Relaxed structures from a DFT study of atomic H adsorbed on Ir(111) precovered with 5.0 P per nm²

They can include metastable forms and reference structures, such as a clean host or a free molecule. Learned potentials proposed many of the starting structures, and made any amorphous part.

A slab (HIr150P8), relaxed in rev-vdW-DF2 with the first 100 atoms held:
159
Lattice="13.643 0 0 -6.8215 11.8152 0 0 0 25" pbc="T T F"
Ir 1.364 0.788 6
Ir 4.093 0.788 6
Ir 6.821 0.788 6
Ir 9.55 0.788 6
Ir 12.279 0.788 6
Ir 0 3.151 6
Ir 2.729 3.151 6
Ir 5.457 3.151 6
Ir 8.186 3.151 6
Ir 10.914 3.151 6
Ir -1.364 5.514 6
Ir 1.364 5.514 6
Ir 4.093 5.514 6
Ir 6.822 5.514 6
Ir 9.55 5.514 6
Ir -2.729 7.877 6
Ir 0 7.877 6
Ir 2.729 7.877 6
Ir 5.457 7.877 6
Ir 8.186 7.877 6
Ir -4.093 10.24 6
Ir -1.364 10.24 6
Ir 1.364 10.24 6
Ir 4.093 10.24 6
Ir 6.822 10.24 6
Ir 0 0 8.228
Ir 2.729 0 8.228
Ir 5.457 0 8.228
Ir 8.186 0 8.228
Ir 10.914 0 8.228
Ir -1.364 2.363 8.228
Ir 1.364 2.363 8.228
Ir 4.093 2.363 8.228
Ir 6.822 2.363 8.228
Ir 9.55 2.363 8.228
Ir -2.729 4.726 8.228
Ir 0 4.726 8.228
Ir 2.729 4.726 8.228
Ir 5.457 4.726 8.228
Ir 8.186 4.726 8.228
Ir -4.093 7.089 8.228
Ir -1.364 7.089 8.228
Ir 1.364 7.089 8.228
Ir 4.093 7.089 8.228
Ir 6.821 7.089 8.228
Ir -5.457 9.452 8.228
Ir -2.729 9.452 8.228
Ir 0 9.452 8.228
Ir 2.729 9.452 8.228
Ir 5.457 9.452 8.228
Ir 0 1.575 10.456
Ir 2.729 1.575 10.456
Ir 5.457 1.575 10.456
Ir 8.186 1.575 10.456
Ir 10.914 1.575 10.456
Ir -1.364 3.938 10.456
Ir 1.364 3.938 10.456
Ir 4.093 3.938 10.456
Ir 6.822 3.938 10.456
Ir 9.55 3.938 10.456
Ir -2.729 6.301 10.456
Ir 0 6.301 10.456
Ir 2.729 6.301 10.456
Ir 5.457 6.301 10.456
Ir 8.186 6.301 10.456
Ir -4.093 8.665 10.456
Ir -1.364 8.665 10.456
Ir 1.364 8.665 10.456
Ir 4.093 8.665 10.456
Ir 6.821 8.665 10.456
Ir -5.457 11.027 10.456
Ir -2.729 11.027 10.456
Ir 0 11.027 10.456
Ir 2.729 11.027 10.456
Ir 5.457 11.027 10.456
Ir 1.364 0.788 12.684
Ir 4.093 0.788 12.684
Ir 6.821 0.788 12.684
Ir 9.55 0.788 12.684
Ir 12.279 0.788 12.684
Ir 0 3.151 12.684
Ir 2.729 3.151 12.684
Ir 5.457 3.151 12.684
Ir 8.186 3.151 12.684
Ir 10.914 3.151 12.684
Ir -1.364 5.514 12.684
Ir 1.364 5.514 12.684
Ir 4.093 5.514 12.684
Ir 6.822 5.514 12.684
Ir 9.55 5.514 12.684
Ir -2.729 7.877 12.684
Ir 0 7.877 12.684
Ir 2.729 7.877 12.684
Ir 5.457 7.877 12.684
Ir 8.186 7.877 12.684
Ir -4.093 10.24 12.684
Ir -1.364 10.24 12.684
Ir 1.364 10.24 12.684
Ir 4.093 10.24 12.684
Ir 6.822 10.24 12.684
Ir 2.737 0.009 14.894
Ir 5.45 0 14.915
Ir 10.899 0.004 14.874
Ir -1.363 2.372 14.921
Ir 1.351 2.373 14.899
Ir 4.098 2.361 14.924
Ir 6.824 2.373 14.883
Ir 9.551 2.369 14.893
Ir 0.001 4.725 14.917
Ir 2.741 4.724 14.862
Ir 5.454 4.725 14.895
Ir 8.187 4.728 14.919
Ir 10.904 4.726 14.885
Ir -4.092 7.092 14.893
Ir -1.36 7.096 14.912
Ir 1.362 7.089 14.933
Ir 4.085 7.085 14.914
Ir 6.83 7.08 14.88
Ir -2.719 9.437 14.886
Ir 2.726 9.445 14.918
Ir -0.005 9.454 14.892
Ir 5.473 9.457 14.892
Ir 8.181 9.451 14.922
Ir 1.378 11.81 14.891
Ir 6.824 11.802 14.897
Ir 8.116 1.544 17.143
Ir 1.395 3.935 17.145
Ir 4.03 3.945 17.146
Ir 6.842 3.912 17.139
Ir 9.557 3.966 17.135
Ir -2.678 6.258 17.147
Ir -0.03 6.302 17.147
Ir 2.702 6.282 17.144
Ir 8.152 6.298 17.131
Ir 5.485 6.354 17.146
Ir -1.387 8.669 17.122
Ir -2.777 11.023 17.146
Ir 2.755 11.047 17.055
Ir 10.946 1.523 17.158
Ir -0.001 1.585 17.152
Ir 2.724 1.57 17.16
Ir 5.472 1.559 17.163
Ir -1.369 3.947 17.161
Ir -4.074 8.714 17.156
Ir 4.081 8.669 17.151
Ir 6.794 8.659 17.151
Ir -5.472 11.022 17.154
Ir 5.425 11.045 17.152
Ir 0.026 11.058 17.154
Ir 1.376 8.668 17.288
H -0.064 6.301 18.747
P 9.533 2.342 18.785
P 0.017 3.158 18.846
P 5.452 4.733 18.79
P -4.079 7.079 18.787
P 6.789 10.247 18.843
P 4.084 0.782 18.852
P 2.852 7.789 18.883
P -0.146 9.539 18.859

A slab (HIr150P8), relaxed in rev-vdW-DF2 with the first 100 atoms held:
159
Lattice="13.643 0 0 -6.8215 11.8152 0 0 0 25" pbc="T T F"
Ir 1.364 0.788 6
Ir 4.093 0.788 6
Ir 6.821 0.788 6
Ir 9.55 0.788 6
Ir 12.279 0.788 6
Ir 0 3.151 6
Ir 2.729 3.151 6
Ir 5.457 3.151 6
Ir 8.186 3.151 6
Ir 10.914 3.151 6
Ir -1.364 5.514 6
Ir 1.364 5.514 6
Ir 4.093 5.514 6
Ir 6.822 5.514 6
Ir 9.55 5.514 6
Ir -2.729 7.877 6
Ir 0 7.877 6
Ir 2.729 7.877 6
Ir 5.457 7.877 6
Ir 8.186 7.877 6
Ir -4.093 10.24 6
Ir -1.364 10.24 6
Ir 1.364 10.24 6
Ir 4.093 10.24 6
Ir 6.822 10.24 6
Ir 0 0 8.228
Ir 2.729 0 8.228
Ir 5.457 0 8.228
Ir 8.186 0 8.228
Ir 10.914 0 8.228
Ir -1.364 2.363 8.228
Ir 1.364 2.363 8.228
Ir 4.093 2.363 8.228
Ir 6.822 2.363 8.228
Ir 9.55 2.363 8.228
Ir -2.729 4.726 8.228
Ir 0 4.726 8.228
Ir 2.729 4.726 8.228
Ir 5.457 4.726 8.228
Ir 8.186 4.726 8.228
Ir -4.093 7.089 8.228
Ir -1.364 7.089 8.228
Ir 1.364 7.089 8.228
Ir 4.093 7.089 8.228
Ir 6.821 7.089 8.228
Ir -5.457 9.452 8.228
Ir -2.729 9.452 8.228
Ir 0 9.452 8.228
Ir 2.729 9.452 8.228
Ir 5.457 9.452 8.228
Ir 0 1.575 10.456
Ir 2.729 1.575 10.456
Ir 5.457 1.575 10.456
Ir 8.186 1.575 10.456
Ir 10.914 1.575 10.456
Ir -1.364 3.938 10.456
Ir 1.364 3.938 10.456
Ir 4.093 3.938 10.456
Ir 6.822 3.938 10.456
Ir 9.55 3.938 10.456
Ir -2.729 6.301 10.456
Ir 0 6.301 10.456
Ir 2.729 6.301 10.456
Ir 5.457 6.301 10.456
Ir 8.186 6.301 10.456
Ir -4.093 8.665 10.456
Ir -1.364 8.665 10.456
Ir 1.364 8.665 10.456
Ir 4.093 8.665 10.456
Ir 6.821 8.665 10.456
Ir -5.457 11.027 10.456
Ir -2.729 11.027 10.456
Ir 0 11.027 10.456
Ir 2.729 11.027 10.456
Ir 5.457 11.027 10.456
Ir 1.364 0.788 12.684
Ir 4.093 0.788 12.684
Ir 6.821 0.788 12.684
Ir 9.55 0.788 12.684
Ir 12.279 0.788 12.684
Ir 0 3.151 12.684
Ir 2.729 3.151 12.684
Ir 5.457 3.151 12.684
Ir 8.186 3.151 12.684
Ir 10.914 3.151 12.684
Ir -1.364 5.514 12.684
Ir 1.364 5.514 12.684
Ir 4.093 5.514 12.684
Ir 6.822 5.514 12.684
Ir 9.55 5.514 12.684
Ir -2.729 7.877 12.684
Ir 0 7.877 12.684
Ir 2.729 7.877 12.684
Ir 5.457 7.877 12.684
Ir 8.186 7.877 12.684
Ir -4.093 10.24 12.684
Ir -1.364 10.24 12.684
Ir 1.364 10.24 12.684
Ir 4.093 10.24 12.684
Ir 6.822 10.24 12.684
Ir 2.739 0.007 14.896
Ir 5.451 0 14.916
Ir 10.903 0.001 14.894
Ir -1.362 2.368 14.918
Ir 1.352 2.369 14.897
Ir 4.098 2.358 14.923
Ir 6.825 2.37 14.884
Ir 9.55 2.366 14.893
Ir 0.001 4.72 14.908
Ir 2.747 4.721 14.861
Ir 5.456 4.723 14.895
Ir 8.187 4.726 14.916
Ir 10.901 4.724 14.883
Ir -1.363 7.096 14.898
Ir 1.367 7.094 14.919
Ir 4.088 7.083 14.909
Ir 6.832 7.078 14.879
Ir 9.546 7.094 14.889
Ir -2.721 9.44 14.885
Ir 2.729 9.45 14.92
Ir -0.004 9.458 14.891
Ir 5.472 9.462 14.898
Ir 8.177 9.453 14.919
Ir 1.382 11.81 14.893
Ir 6.818 11.801 14.903
Ir 8.113 1.548 17.143
Ir 0.002 1.594 17.148
Ir 10.938 1.562 17.143
Ir 1.391 3.941 17.145
Ir 4.031 3.942 17.146
Ir 6.84 3.912 17.138
Ir 9.556 3.974 17.134
Ir -2.666 6.263 17.147
Ir -0.032 6.304 17.076
Ir 2.681 6.274 17.141
Ir 5.486 6.345 17.145
Ir 8.154 6.298 17.13
Ir 4.078 8.625 17.134
Ir -1.387 8.66 17.126
Ir -5.48 11.027 17.145
Ir -2.774 11.021 17.146
Ir 2.735 11.044 17.089
Ir 0.027 11.053 17.15
Ir 2.722 1.571 17.16
Ir 5.469 1.557 17.163
Ir -1.363 3.963 17.162
Ir -4.075 8.714 17.152
Ir 6.792 8.652 17.151
Ir 5.435 11.045 17.236
Ir 1.363 8.649 17.298
H 4.079 11.01 18.344
P 9.523 2.362 18.786
P 0.016 3.17 18.847
P 5.451 4.727 18.792
P -4.075 7.079 18.785
P 4.082 0.781 18.851
P 2.844 7.769 18.885
P -0.153 9.536 18.862
P 6.872 10.205 18.867

A slab (HIr150P8), relaxed in rev-vdW-DF2 with the first 100 atoms held:
159
Lattice="13.643 0 0 -6.8215 11.8152 0 0 0 25" pbc="T T F"
Ir 1.364 0.788 6
Ir 4.093 0.788 6
Ir 6.821 0.788 6
Ir 9.55 0.788 6
Ir 12.279 0.788 6
Ir 0 3.151 6
Ir 2.729 3.151 6
Ir 5.457 3.151 6
Ir 8.186 3.151 6
Ir 10.914 3.151 6
Ir -1.364 5.514 6
Ir 1.364 5.514 6
Ir 4.093 5.514 6
Ir 6.822 5.514 6
Ir 9.55 5.514 6
Ir -2.729 7.877 6
Ir 0 7.877 6
Ir 2.729 7.877 6
Ir 5.457 7.877 6
Ir 8.186 7.877 6
Ir -4.093 10.24 6
Ir -1.364 10.24 6
Ir 1.364 10.24 6
Ir 4.093 10.24 6
Ir 6.822 10.24 6
Ir 0 0 8.228
Ir 2.729 0 8.228
Ir 5.457 0 8.228
Ir 8.186 0 8.228
Ir 10.914 0 8.228
Ir -1.364 2.363 8.228
Ir 1.364 2.363 8.228
Ir 4.093 2.363 8.228
Ir 6.822 2.363 8.228
Ir 9.55 2.363 8.228
Ir -2.729 4.726 8.228
Ir 0 4.726 8.228
Ir 2.729 4.726 8.228
Ir 5.457 4.726 8.228
Ir 8.186 4.726 8.228
Ir -4.093 7.089 8.228
Ir -1.364 7.089 8.228
Ir 1.364 7.089 8.228
Ir 4.093 7.089 8.228
Ir 6.821 7.089 8.228
Ir -5.457 9.452 8.228
Ir -2.729 9.452 8.228
Ir 0 9.452 8.228
Ir 2.729 9.452 8.228
Ir 5.457 9.452 8.228
Ir 0 1.575 10.456
Ir 2.729 1.575 10.456
Ir 5.457 1.575 10.456
Ir 8.186 1.575 10.456
Ir 10.914 1.575 10.456
Ir -1.364 3.938 10.456
Ir 1.364 3.938 10.456
Ir 4.093 3.938 10.456
Ir 6.822 3.938 10.456
Ir 9.55 3.938 10.456
Ir -2.729 6.301 10.456
Ir 0 6.301 10.456
Ir 2.729 6.301 10.456
Ir 5.457 6.301 10.456
Ir 8.186 6.301 10.456
Ir -4.093 8.665 10.456
Ir -1.364 8.665 10.456
Ir 1.364 8.665 10.456
Ir 4.093 8.665 10.456
Ir 6.821 8.665 10.456
Ir -5.457 11.027 10.456
Ir -2.729 11.027 10.456
Ir 0 11.027 10.456
Ir 2.729 11.027 10.456
Ir 5.457 11.027 10.456
Ir 1.364 0.788 12.684
Ir 4.093 0.788 12.684
Ir 6.821 0.788 12.684
Ir 9.55 0.788 12.684
Ir 12.279 0.788 12.684
Ir 0 3.151 12.684
Ir 2.729 3.151 12.684
Ir 5.457 3.151 12.684
Ir 8.186 3.151 12.684
Ir 10.914 3.151 12.684
Ir -1.364 5.514 12.684
Ir 1.364 5.514 12.684
Ir 4.093 5.514 12.684
Ir 6.822 5.514 12.684
Ir 9.55 5.514 12.684
Ir -2.729 7.877 12.684
Ir 0 7.877 12.684
Ir 2.729 7.877 12.684
Ir 5.457 7.877 12.684
Ir 8.186 7.877 12.684
Ir -4.093 10.24 12.684
Ir -1.364 10.24 12.684
Ir 1.364 10.24 12.684
Ir 4.093 10.24 12.684
Ir 6.822 10.24 12.684
Ir 2.739 0.009 14.895
Ir 5.451 0.001 14.914
Ir 10.905 0.006 14.89
Ir 1.352 2.372 14.896
Ir 4.099 2.361 14.924
Ir 6.824 2.372 14.884
Ir 9.551 2.364 14.896
Ir 12.275 2.362 14.925
Ir -0.001 4.721 14.909
Ir 2.746 4.722 14.861
Ir 5.456 4.725 14.896
Ir 8.188 4.729 14.919
Ir 10.901 4.721 14.88
Ir -1.365 7.095 14.898
Ir 1.368 7.094 14.917
Ir 4.089 7.085 14.912
Ir 6.832 7.079 14.88
Ir 9.546 7.093 14.89
Ir -2.723 9.44 14.885
Ir 2.729 9.447 14.915
Ir -0.007 9.457 14.89
Ir 5.471 9.462 14.896
Ir 8.178 9.454 14.918
Ir 1.381 11.809 14.886
Ir 6.819 11.802 14.902
Ir 8.115 1.547 17.142
Ir 0.025 1.604 17.138
Ir 1.393 3.948 17.144
Ir 4.032 3.949 17.145
Ir 6.838 3.916 17.14
Ir 9.56 3.964 17.128
Ir -2.668 6.262 17.148
Ir -0.032 6.306 17.074
Ir 2.683 6.281 17.144
Ir 8.156 6.301 17.131
Ir 5.485 6.353 17.146
Ir -1.388 8.66 17.126
Ir 4.073 8.661 17.147
Ir 6.784 8.663 17.141
Ir -2.774 11.023 17.143
Ir 2.725 11.031 17.052
Ir 2.724 1.574 17.162
Ir 5.47 1.559 17.163
Ir 10.92 1.553 17.221
Ir -1.363 3.964 17.164
Ir -4.075 8.713 17.152
Ir -5.469 11.028 17.153
Ir 5.433 11.026 17.219
Ir 0.024 11.058 17.157
Ir 1.364 8.656 17.297
H 11.502 0.346 18.385
P 9.454 2.405 18.818
P 0.022 3.176 18.846
P 5.449 4.736 18.793
P -4.074 7.079 18.787
P 4.084 0.783 18.851
P 2.849 7.782 18.885
P -0.158 9.535 18.863
P 6.86 10.2 18.863

A slab (HIr150P8), relaxed in rev-vdW-DF2 with the first 100 atoms held:
159
Lattice="13.643 0 0 -6.8215 11.8152 0 0 0 25" pbc="T T F"
Ir 1.364 0.788 6
Ir 4.093 0.788 6
Ir 6.821 0.788 6
Ir 9.55 0.788 6
Ir 12.279 0.788 6
Ir 0 3.151 6
Ir 2.729 3.151 6
Ir 5.457 3.151 6
Ir 8.186 3.151 6
Ir 10.914 3.151 6
Ir -1.364 5.514 6
Ir 1.364 5.514 6
Ir 4.093 5.514 6
Ir 6.822 5.514 6
Ir 9.55 5.514 6
Ir -2.729 7.877 6
Ir 0 7.877 6
Ir 2.729 7.877 6
Ir 5.457 7.877 6
Ir 8.186 7.877 6
Ir -4.093 10.24 6
Ir -1.364 10.24 6
Ir 1.364 10.24 6
Ir 4.093 10.24 6
Ir 6.822 10.24 6
Ir 0 0 8.228
Ir 2.729 0 8.228
Ir 5.457 0 8.228
Ir 8.186 0 8.228
Ir 10.914 0 8.228
Ir -1.364 2.363 8.228
Ir 1.364 2.363 8.228
Ir 4.093 2.363 8.228
Ir 6.822 2.363 8.228
Ir 9.55 2.363 8.228
Ir -2.729 4.726 8.228
Ir 0 4.726 8.228
Ir 2.729 4.726 8.228
Ir 5.457 4.726 8.228
Ir 8.186 4.726 8.228
Ir -4.093 7.089 8.228
Ir -1.364 7.089 8.228
Ir 1.364 7.089 8.228
Ir 4.093 7.089 8.228
Ir 6.821 7.089 8.228
Ir -5.457 9.452 8.228
Ir -2.729 9.452 8.228
Ir 0 9.452 8.228
Ir 2.729 9.452 8.228
Ir 5.457 9.452 8.228
Ir 0 1.575 10.456
Ir 2.729 1.575 10.456
Ir 5.457 1.575 10.456
Ir 8.186 1.575 10.456
Ir 10.914 1.575 10.456
Ir -1.364 3.938 10.456
Ir 1.364 3.938 10.456
Ir 4.093 3.938 10.456
Ir 6.822 3.938 10.456
Ir 9.55 3.938 10.456
Ir -2.729 6.301 10.456
Ir 0 6.301 10.456
Ir 2.729 6.301 10.456
Ir 5.457 6.301 10.456
Ir 8.186 6.301 10.456
Ir -4.093 8.665 10.456
Ir -1.364 8.665 10.456
Ir 1.364 8.665 10.456
Ir 4.093 8.665 10.456
Ir 6.821 8.665 10.456
Ir -5.457 11.027 10.456
Ir -2.729 11.027 10.456
Ir 0 11.027 10.456
Ir 2.729 11.027 10.456
Ir 5.457 11.027 10.456
Ir 1.364 0.788 12.684
Ir 4.093 0.788 12.684
Ir 6.821 0.788 12.684
Ir 9.55 0.788 12.684
Ir 12.279 0.788 12.684
Ir 0 3.151 12.684
Ir 2.729 3.151 12.684
Ir 5.457 3.151 12.684
Ir 8.186 3.151 12.684
Ir 10.914 3.151 12.684
Ir -1.364 5.514 12.684
Ir 1.364 5.514 12.684
Ir 4.093 5.514 12.684
Ir 6.822 5.514 12.684
Ir 9.55 5.514 12.684
Ir -2.729 7.877 12.684
Ir 0 7.877 12.684
Ir 2.729 7.877 12.684
Ir 5.457 7.877 12.684
Ir 8.186 7.877 12.684
Ir -4.093 10.24 12.684
Ir -1.364 10.24 12.684
Ir 1.364 10.24 12.684
Ir 4.093 10.24 12.684
Ir 6.822 10.24 12.684
Ir 2.736 0.009 14.895
Ir 5.45 0.001 14.915
Ir 10.898 0.004 14.874
Ir -1.363 2.37 14.917
Ir 1.353 2.373 14.901
Ir 4.097 2.359 14.921
Ir 6.825 2.372 14.882
Ir 9.551 2.368 14.893
Ir 0.003 4.72 14.912
Ir 2.741 4.724 14.882
Ir 5.452 4.725 14.895
Ir 8.187 4.727 14.917
Ir 10.897 4.724 14.884
Ir -1.365 7.096 14.896
Ir 1.369 7.092 14.923
Ir 4.087 7.084 14.914
Ir 6.83 7.079 14.881
Ir 9.546 7.094 14.89
Ir -2.722 9.44 14.885
Ir 2.725 9.446 14.914
Ir -0.007 9.46 14.892
Ir 5.472 9.46 14.893
Ir 8.177 9.453 14.921
Ir 1.378 11.809 14.892
Ir 6.822 11.801 14.897
Ir 8.118 1.543 17.143
Ir 0.001 1.589 17.144
Ir 4.061 3.935 17.137
Ir 6.845 3.913 17.137
Ir 9.557 3.967 17.136
Ir -0.054 6.321 17.069
Ir 8.157 6.301 17.13
Ir 5.489 6.353 17.142
Ir -1.389 8.663 17.126
Ir 4.077 8.663 17.14
Ir -2.778 11.022 17.146
Ir 2.753 11.047 17.055
Ir 10.946 1.524 17.157
Ir 2.727 1.566 17.152
Ir 5.471 1.558 17.162
Ir 1.381 3.925 17.213
Ir -1.371 3.964 17.161
Ir -2.672 6.263 17.15
Ir 2.701 6.301 17.21
Ir -4.078 8.716 17.154
Ir 6.792 8.662 17.153
Ir -5.474 11.024 17.156
Ir 5.423 11.044 17.152
Ir 0.025 11.057 17.155
Ir 1.36 8.669 17.3
H 1.968 5.148 18.365
P 9.532 2.344 18.785
P 5.466 4.736 18.792
P -4.079 7.083 18.79
P 6.788 10.249 18.845
P 4.083 0.784 18.852
P -0.057 3.117 18.866
P 2.862 7.873 18.911
P -0.167 9.543 18.865
